Relaxed structures from a DFT study of a free-standing 1.78 nm thick (110) film of Mo (Im-3m); 8 atomic layers, with 7.1 H atoms/nm² adsorbed in an ordered layer on the top face

They can include metastable forms, forms that only their symmetry keeps from distorting, and reference structures, such as a clean host or a free molecule. Many lattices were held, and may come from another functional.

A film (1 H and 16 Mo atoms), relaxed in PBEsol:
17
Lattice="1.821 2.5753 0 -3.642 2.5753 0 0 0 30.6" pbc="T T F"
Mo 0.824 1.333 7.742
Mo -0.087 3.909 7.734
Mo -0.996 2.625 9.831
Mo 1.736 2.625 9.828
Mo 0.824 1.345 12.038
Mo -0.085 3.919 12.036
Mo -0.083 0.064 14.235
Mo -0.995 2.64 14.238
Mo -1.903 1.356 16.427
Mo 0.826 1.357 16.431
Mo -0.082 0.072 18.63
Mo -0.994 2.648 18.63
Mo -1.897 1.356 20.823
Mo 0.829 1.36 20.847
Mo -0.083 0.073 22.949
Mo -0.962 2.627 22.985
H -2.405 1.715 24.029

A film (1 H and 16 Mo atoms), relaxed in r2SCAN:
17
Lattice="1.821 2.5753 0 -3.642 2.5753 0 0 0 30.6" pbc="T T F"
Mo -1.871 1.324 7.595
Mo 0.861 1.324 7.597
Mo -0.05 0.036 9.724
Mo -0.96 2.611 9.722
Mo -1.87 1.323 11.969
Mo 0.861 1.324 11.966
Mo -0.049 0.036 14.203
Mo -0.96 2.611 14.199
Mo -1.871 1.324 16.433
Mo 0.86 1.324 16.429
Mo -0.051 0.037 18.666
Mo -0.96 2.611 18.663
Mo -1.869 1.322 20.914
Mo 0.867 1.319 20.897
Mo -0.008 0.007 23.09
Mo -0.963 2.614 23.05
H 0.349 1.686 24.144
